Relaxed structures: F-43m CdTe(110) on Fm-3m CaO(100)

3 cells of CdTe(110) on 8 of CaO(100), with [001] along [011]; the film is strained by +3.9% and −2.1% in the plane and −1.3% along its normal. The learned potential PET-MAD placed the film on the substrate, for up to three pairs of terminations. DFT then relaxed up to 6 Å on each side of the interface, with the rest of the substrate held and the rest of the film rigid, and the same atoms of each slab alone.

The interface (64 Ca, 30 Cd, 64 O and 30 Te atoms), relaxed in r2SCAN+rVV10:
188
Lattice="6.7783 0 0 0 13.5567 0 0 0 53.76" pbc="T T F"
Ca 1.696 1.692 6.65
Ca 5.085 1.692 6.65
O -0.001 3.386 6.681
O 3.389 3.386 6.681
Ca 1.696 5.081 6.65
Ca 5.085 5.081 6.65
O -0.001 6.775 6.681
O 3.389 6.775 6.681
Ca 1.696 8.47 6.65
Ca 5.085 8.47 6.65
O -0.001 10.165 6.681
O 3.389 10.165 6.681
Ca 1.696 11.859 6.65
Ca 5.085 11.859 6.65
O -0.001 13.554 6.681
O 3.389 13.554 6.681
Ca 0.001 -0.001 9.016
Ca 3.39 -0.001 9.016
O 1.694 1.694 9.026
O 5.083 1.694 9.026
Ca 0.001 3.388 9.016
Ca 3.39 3.388 9.016
O 1.694 5.084 9.026
O 5.083 5.084 9.026
Ca 0.001 6.777 9.016
Ca 3.39 6.777 9.016
O 1.694 8.473 9.026
O 5.083 8.473 9.026
Ca 0.001 10.166 9.016
Ca 3.39 10.166 9.016
O 1.694 11.862 9.026
O 5.083 11.862 9.026
O 0 0 11.408
O 3.389 0 11.408
Ca 1.695 1.695 11.408
Ca 5.084 1.695 11.408
O 0 3.389 11.408
O 3.389 3.389 11.408
Ca 1.695 5.084 11.408
Ca 5.084 5.084 11.408
O 0 6.778 11.408
O 3.389 6.778 11.408
Ca 1.695 8.473 11.408
Ca 5.084 8.473 11.408
O 0 10.167 11.408
O 3.389 10.167 11.408
Ca 1.695 11.862 11.408
Ca 5.084 11.862 11.408
Ca 0 0 13.804
Ca 3.389 0 13.804
O 1.695 1.695 13.804
O 5.084 1.695 13.804
Ca 0 3.389 13.804
Ca 3.389 3.389 13.804
O 1.695 5.084 13.804
O 5.084 5.084 13.804
Ca 0 6.778 13.804
Ca 3.389 6.778 13.804
O 1.695 8.473 13.804
O 5.084 8.473 13.804
Ca 0 10.167 13.804
Ca 3.389 10.167 13.804
O 1.695 11.862 13.804
O 5.084 11.862 13.804
O 0 0 16.201
O 3.389 0 16.201
Ca 1.695 1.695 16.201
Ca 5.084 1.695 16.201
O 0 3.389 16.201
O 3.389 3.389 16.201
Ca 1.695 5.084 16.201
Ca 5.084 5.084 16.201
O 0 6.778 16.201
O 3.389 6.778 16.201
Ca 1.695 8.473 16.201
Ca 5.084 8.473 16.201
O 0 10.167 16.201
O 3.389 10.167 16.201
Ca 1.695 11.862 16.201
Ca 5.084 11.862 16.201
Ca 0 0 18.598
Ca 3.389 0 18.598
O 1.695 1.695 18.598
O 5.084 1.695 18.598
Ca 0 3.389 18.598
Ca 3.389 3.389 18.598
O 1.695 5.084 18.598
O 5.084 5.084 18.598
Ca 0 6.778 18.598
Ca 3.389 6.778 18.598
O 1.695 8.473 18.598
O 5.084 8.473 18.598
Ca 0 10.167 18.598
Ca 3.389 10.167 18.598
O 1.695 11.862 18.598
O 5.084 11.862 18.598
O 0.001 0.009 20.983
O 3.394 0.008 20.971
Ca 1.697 1.683 20.974
Ca 5.084 1.687 20.998
O 3.414 3.416 21.027
O 6.754 3.414 21.012
Ca 1.697 5.084 21.007
Ca 5.081 5.084 20.962
O 3.414 6.752 21.027
O 6.754 6.754 21.012
Ca 1.697 8.485 20.974
Ca 5.084 8.481 20.998
O 0.001 10.159 20.983
O 3.394 10.16 20.971
Ca 1.693 11.862 20.969
Ca 5.091 11.862 20.977
O 1.721 11.863 23.247
O 1.713 1.677 23.255
O 5.071 1.689 23.322
O 1.69 5.084 23.304
O 1.713 8.492 23.256
O 5.071 8.479 23.322
Ca 3.387 10.19 23.331
O 5.076 11.863 23.279
Ca 3.387 13.535 23.331
Ca 0.045 3.327 23.378
Ca 3.342 3.336 23.408
Ca 0.045 6.842 23.378
Ca 3.341 6.832 23.408
Ca 0.014 10.187 23.376
Ca 0.014 13.538 23.376
O 5.047 5.084 23.796
Cd 5.374 5.082 26.006
Te 0.093 11.859 26.434
Te 0.232 2.818 26.507
Te 0.233 7.343 26.508
Cd 5.529 0.617 27.153
Cd 5.53 9.544 27.153
Te 3.704 5.078 28.521
Cd 1.729 11.856 28.713
Te 3.347 0.611 28.823
Cd 1.806 3.047 28.795
Cd 1.808 7.109 28.796
Te 3.347 9.545 28.822
Cd 5.145 0.558 31.021
Te 0.073 2.817 31.02
Cd 5.145 5.077 31.021
Te 0.073 7.336 31.02
Cd 5.145 9.596 31.021
Te 0.073 11.855 31.02
Te 3.463 0.557 33.298
Cd 1.756 2.817 33.299
Te 3.463 5.076 33.298
Cd 1.756 7.336 33.299
Te 3.463 9.595 33.298
Cd 1.756 11.855 33.299
Cd 5.145 0.558 35.577
Te 0.073 2.817 35.576
Cd 5.145 5.077 35.577
Te 0.073 7.336 35.576
Cd 5.145 9.596 35.577
Te 0.073 11.855 35.576
Te 3.463 0.557 37.855
Cd 1.756 2.817 37.856
Te 3.463 5.076 37.855
Cd 1.756 7.336 37.856
Te 3.463 9.595 37.855
Cd 1.756 11.855 37.856
Cd 5.145 0.558 40.134
Te 0.073 2.817 40.133
Cd 5.145 5.077 40.134
Te 0.073 7.336 40.133
Cd 5.145 9.596 40.134
Te 0.073 11.855 40.133
Te 3.463 0.557 42.411
Cd 1.756 2.817 42.412
Te 3.463 5.076 42.411
Cd 1.756 7.336 42.412
Te 3.463 9.595 42.411
Cd 1.756 11.855 42.412
Te 0.022 2.832 44.647
Te 0.022 7.351 44.647
Te 0.022 11.87 44.647
Cd 5.085 0.574 44.775
Cd 5.085 5.093 44.775
Cd 5.085 9.612 44.775
Cd 2.235 2.834 46.317
Cd 2.235 7.353 46.317
Cd 2.235 11.872 46.317
Te 3.592 0.574 47.147
Te 3.592 5.092 47.147
Te 3.592 9.611 47.147

The strained slab of F-43m CdTe(110) alone (30 Cd and 30 Te atoms), relaxed in r2SCAN+rVV10:
60
Lattice="6.7783 0 0 0 13.5567 0 0 0 34.56" pbc="T T F"
Te 0.223 2.817 6.851
Te 0.221 7.336 6.852
Te 0.222 11.856 6.851
Cd 5.642 0.559 7.681
Cd 5.642 5.077 7.682
Cd 5.642 9.597 7.682
Cd 1.716 2.818 9.221
Cd 1.716 7.337 9.222
Cd 1.716 11.856 9.222
Te 3.429 0.557 9.352
Te 3.429 5.076 9.352
Te 3.429 9.595 9.352
Cd 5.163 0.543 11.583
Te 0.091 2.801 11.582
Cd 5.163 5.061 11.583
Te 0.091 7.32 11.582
Cd 5.163 9.58 11.583
Te 0.091 11.839 11.582
Te 3.481 0.542 13.86
Cd 1.774 2.802 13.861
Te 3.481 5.061 13.86
Cd 1.774 7.321 13.861
Te 3.481 9.58 13.86
Cd 1.774 11.84 13.861
Cd 5.163 0.543 16.14
Te 0.091 2.801 16.138
Cd 5.163 5.061 16.14
Te 0.091 7.32 16.138
Cd 5.163 9.58 16.14
Te 0.091 11.839 16.138
Te 3.481 0.542 18.417
Cd 1.774 2.802 18.418
Te 3.481 5.061 18.417
Cd 1.774 7.321 18.418
Te 3.481 9.58 18.417
Cd 1.774 11.84 18.418
Cd 5.163 0.543 20.696
Te 0.091 2.801 20.695
Cd 5.163 5.061 20.696
Te 0.091 7.32 20.695
Cd 5.163 9.58 20.696
Te 0.091 11.839 20.695
Te 3.481 0.542 22.973
Cd 1.774 2.802 22.974
Te 3.481 5.061 22.973
Cd 1.774 7.321 22.974
Te 3.481 9.58 22.973
Cd 1.774 11.84 22.974
Te 0.04 2.817 25.209
Te 0.04 7.336 25.209
Te 0.04 11.855 25.209
Cd 5.103 0.559 25.337
Cd 5.103 5.078 25.337
Cd 5.103 9.597 25.337
Cd 2.252 2.819 26.879
Cd 2.252 7.338 26.879
Cd 2.252 11.857 26.879
Te 3.61 0.558 27.709
Te 3.61 5.077 27.709
Te 3.61 9.596 27.709
